Relaxed structures from a DFT study of C2H4 adsorbed on N-terminated ε-TaN(10-11)

They can include metastable forms and reference structures, such as a clean host or a free molecule. Learned potentials proposed many of the starting structures, and made any amorphous part.

A slab (C2H4N48Ta48), relaxed in rev-vdW-DF2 with the first 56 atoms held:
102
Lattice="10.7408 0 0 0 10.4199 0 0 0 25" pbc="T T F"
N 3.712 1.023 6
N 9.083 3.628 6
N 3.712 6.233 6
N 9.083 8.838 6
Ta 5.541 0 6.553
Ta 0.17 2.605 6.553
Ta 5.541 5.21 6.553
Ta 0.17 7.815 6.553
Ta 2.224 0 6.961
N 7.594 0.559 6.961
Ta 7.594 2.605 6.961
N 2.224 3.164 6.961
Ta 2.224 5.21 6.961
N 7.594 5.769 6.961
Ta 7.594 7.815 6.961
N 2.224 8.374 6.961
Ta 9.648 0 7.369
Ta 4.277 2.605 7.369
Ta 9.648 5.21 7.369
Ta 4.277 7.815 7.369
N 0.735 1.023 7.922
N 6.106 3.628 7.922
N 0.735 6.233 7.922
N 6.106 8.838 7.922
N 5.292 1.023 8.447
N 10.662 3.628 8.447
N 5.292 6.233 8.447
N 10.662 8.838 8.447
Ta 7.12 0 9
Ta 1.75 2.605 9
Ta 7.12 5.21 9
Ta 1.75 7.815 9
Ta 3.803 0 9.408
N 9.174 0.559 9.408
Ta 9.174 2.605 9.408
N 3.803 3.164 9.408
Ta 3.803 5.21 9.408
N 9.174 5.769 9.408
Ta 9.174 7.815 9.408
N 3.803 8.374 9.408
Ta 0.486 0 9.816
Ta 5.857 2.605 9.816
Ta 0.486 5.21 9.816
Ta 5.857 7.815 9.816
N 2.315 1.023 10.369
N 7.685 3.628 10.369
N 2.315 6.233 10.369
N 7.685 8.838 10.369
N 6.872 1.023 10.894
N 1.501 3.628 10.894
N 6.872 6.233 10.894
N 1.501 8.838 10.894
Ta 8.7 0 11.447
Ta 3.33 2.605 11.447
Ta 8.7 5.21 11.447
Ta 3.33 7.815 11.447
Ta 0.017 7.804 11.843
N 5.386 8.365 11.847
Ta 5.391 10.404 11.846
N 0.007 0.548 11.853
Ta 0.022 2.589 11.855
N 5.368 3.159 11.873
Ta 5.382 5.2 11.858
N 0.021 5.763 11.862
Ta 7.421 2.601 12.274
Ta 2.085 5.217 12.28
Ta 7.441 7.813 12.257
Ta 2.064 10.415 12.264
N 3.909 1.017 12.804
N 9.271 3.625 12.798
N 3.889 6.254 12.781
N 9.274 8.836 12.791
N 8.415 1.003 13.336
N 8.421 6.211 13.321
N 3.045 8.812 13.316
N 3.043 3.583 13.409
Ta 10.344 0.012 13.934
Ta 10.366 5.243 13.935
Ta 4.986 7.8 13.909
Ta 4.962 2.598 13.966
Ta 6.887 5.207 14.249
N 1.632 0.565 14.322
Ta 1.451 2.569 14.258
N 7.001 3.188 14.334
N 1.609 5.846 14.282
Ta 1.489 7.831 14.262
N 7.009 8.385 14.304
Ta 6.873 10.389 14.255
Ta 9.094 2.639 14.593
Ta 9.099 7.841 14.592
Ta 3.737 10.393 14.585
Ta 3.727 5.183 14.686
N 5.419 6.188 15.12
N 5.386 0.903 15.155
N 10.728 3.585 15.155
N 10.73 8.795 15.162
C 4.393 3.585 16.232
H 4.154 2.519 16.335
H 5.362 3.797 16.698
C 3.253 4.461 16.665
H 2.302 3.949 16.864
H 3.476 5.194 17.451

A slab (C2H4N48Ta48), relaxed in rev-vdW-DF2 with the first 56 atoms held:
102
Lattice="10.7408 0 0 0 10.4199 0 0 0 25" pbc="T T F"
N 3.712 1.023 6
N 9.083 3.628 6
N 3.712 6.233 6
N 9.083 8.838 6
Ta 5.541 0 6.553
Ta 0.17 2.605 6.553
Ta 5.541 5.21 6.553
Ta 0.17 7.815 6.553
Ta 2.224 0 6.961
N 7.594 0.559 6.961
Ta 7.594 2.605 6.961
N 2.224 3.164 6.961
Ta 2.224 5.21 6.961
N 7.594 5.769 6.961
Ta 7.594 7.815 6.961
N 2.224 8.374 6.961
Ta 9.648 0 7.369
Ta 4.277 2.605 7.369
Ta 9.648 5.21 7.369
Ta 4.277 7.815 7.369
N 0.735 1.023 7.922
N 6.106 3.628 7.922
N 0.735 6.233 7.922
N 6.106 8.838 7.922
N 5.292 1.023 8.447
N 10.662 3.628 8.447
N 5.292 6.233 8.447
N 10.662 8.838 8.447
Ta 7.12 0 9
Ta 1.75 2.605 9
Ta 7.12 5.21 9
Ta 1.75 7.815 9
Ta 3.803 0 9.408
N 9.174 0.559 9.408
Ta 9.174 2.605 9.408
N 3.803 3.164 9.408
Ta 3.803 5.21 9.408
N 9.174 5.769 9.408
Ta 9.174 7.815 9.408
N 3.803 8.374 9.408
Ta 0.486 0 9.816
Ta 5.857 2.605 9.816
Ta 0.486 5.21 9.816
Ta 5.857 7.815 9.816
N 2.315 1.023 10.369
N 7.685 3.628 10.369
N 2.315 6.233 10.369
N 7.685 8.838 10.369
N 6.872 1.023 10.894
N 1.501 3.628 10.894
N 6.872 6.233 10.894
N 1.501 8.838 10.894
Ta 8.7 0 11.447
Ta 3.33 2.605 11.447
Ta 8.7 5.21 11.447
Ta 3.33 7.815 11.447
Ta 0.013 7.808 11.841
Ta 5.397 10.394 11.843
N 0.012 0.562 11.86
Ta 0.019 2.602 11.86
N 5.377 3.158 11.86
Ta 5.383 5.199 11.86
N 0.015 5.767 11.858
N 5.381 8.354 11.853
Ta 2.064 0.005 12.271
Ta 7.428 2.602 12.276
Ta 2.068 5.213 12.271
Ta 7.436 7.811 12.259
N 3.919 1.01 12.794
N 9.272 3.631 12.801
N 3.883 6.232 12.797
N 9.273 8.843 12.793
N 8.42 1.006 13.337
N 8.409 6.215 13.321
N 3.042 8.817 13.319
N 3.067 3.579 13.35
Ta 10.349 0.036 13.941
Ta 4.984 2.578 13.932
Ta 10.344 5.245 13.94
Ta 4.964 7.787 13.926
Ta 6.889 10.373 14.249
N 1.645 0.615 14.336
N 7.004 3.207 14.343
Ta 6.864 5.224 14.261
N 1.585 5.843 14.274
Ta 1.486 7.836 14.257
N 6.998 8.366 14.312
Ta 1.512 2.636 14.353
Ta 9.104 2.653 14.605
Ta 3.65 5.147 14.642
Ta 9.095 7.854 14.591
Ta 3.737 10.406 14.585
N 5.403 0.89 15.145
N 5.367 6.17 15.131
N 10.694 3.632 15.192
N 10.735 8.804 15.16
C 4.303 3.563 16.108
H 4.566 2.504 16.24
C 2.809 3.78 16.253
H 2.28 2.931 16.718
H 4.971 4.146 16.759
H 2.491 4.661 16.848

A slab (C2H4N48Ta48), relaxed in rev-vdW-DF2 with the first 56 atoms held:
102
Lattice="10.7408 0 0 0 10.4199 0 0 0 25" pbc="T T F"
N 3.712 1.023 6
N 9.083 3.628 6
N 3.712 6.233 6
N 9.083 8.838 6
Ta 5.541 0 6.553
Ta 0.17 2.605 6.553
Ta 5.541 5.21 6.553
Ta 0.17 7.815 6.553
Ta 2.224 0 6.961
N 7.594 0.559 6.961
Ta 7.594 2.605 6.961
N 2.224 3.164 6.961
Ta 2.224 5.21 6.961
N 7.594 5.769 6.961
Ta 7.594 7.815 6.961
N 2.224 8.374 6.961
Ta 9.648 0 7.369
Ta 4.277 2.605 7.369
Ta 9.648 5.21 7.369
Ta 4.277 7.815 7.369
N 0.735 1.023 7.922
N 6.106 3.628 7.922
N 0.735 6.233 7.922
N 6.106 8.838 7.922
N 5.292 1.023 8.447
N 10.662 3.628 8.447
N 5.292 6.233 8.447
N 10.662 8.838 8.447
Ta 7.12 0 9
Ta 1.75 2.605 9
Ta 7.12 5.21 9
Ta 1.75 7.815 9
Ta 3.803 0 9.408
N 9.174 0.559 9.408
Ta 9.174 2.605 9.408
N 3.803 3.164 9.408
Ta 3.803 5.21 9.408
N 9.174 5.769 9.408
Ta 9.174 7.815 9.408
N 3.803 8.374 9.408
Ta 0.486 0 9.816
Ta 5.857 2.605 9.816
Ta 0.486 5.21 9.816
Ta 5.857 7.815 9.816
N 2.315 1.023 10.369
N 7.685 3.628 10.369
N 2.315 6.233 10.369
N 7.685 8.838 10.369
N 6.872 1.023 10.894
N 1.501 3.628 10.894
N 6.872 6.233 10.894
N 1.501 8.838 10.894
Ta 8.7 0 11.447
Ta 3.33 2.605 11.447
Ta 8.7 5.21 11.447
Ta 3.33 7.815 11.447
Ta 5.381 0 11.845
Ta 5.385 5.208 11.838
N 0.014 5.763 11.842
N 5.384 8.382 11.849
N 0.009 0.542 11.859
Ta 0.024 2.581 11.851
N 5.383 3.169 11.86
Ta 0.004 7.808 11.857
Ta 7.439 2.609 12.27
Ta 2.075 5.206 12.264
Ta 7.441 7.822 12.274
Ta 2.061 10.41 12.265
N 3.894 1.03 12.794
N 9.281 3.617 12.786
N 3.914 6.233 12.791
N 9.253 8.841 12.809
N 8.42 1 13.335
N 3.046 3.603 13.344
N 8.406 6.175 13.327
N 3.037 8.811 13.345
Ta 4.999 2.651 13.939
Ta 10.384 5.209 13.902
Ta 4.991 7.843 13.931
Ta 10.34 10.402 13.937
Ta 6.841 0.03 14.252
N 1.619 0.574 14.323
Ta 1.488 2.592 14.264
N 7.041 3.165 14.346
N 1.651 5.804 14.319
Ta 1.46 7.813 14.261
N 6.967 8.466 14.275
Ta 6.973 5.238 14.535
Ta 3.716 0.051 14.59
Ta 9.079 2.637 14.597
Ta 3.752 5.259 14.593
Ta 9.054 7.711 14.662
N 5.346 0.994 15.167
N 0.004 3.586 15.154
N 5.336 6.254 15.193
N 10.711 8.757 15.161
C 8.007 6.537 16.337
C 7.679 5.102 16.637
H 9.05 6.781 16.693
H 7.28 7.242 16.77
H 8.553 4.485 16.893
H 6.858 4.93 17.344
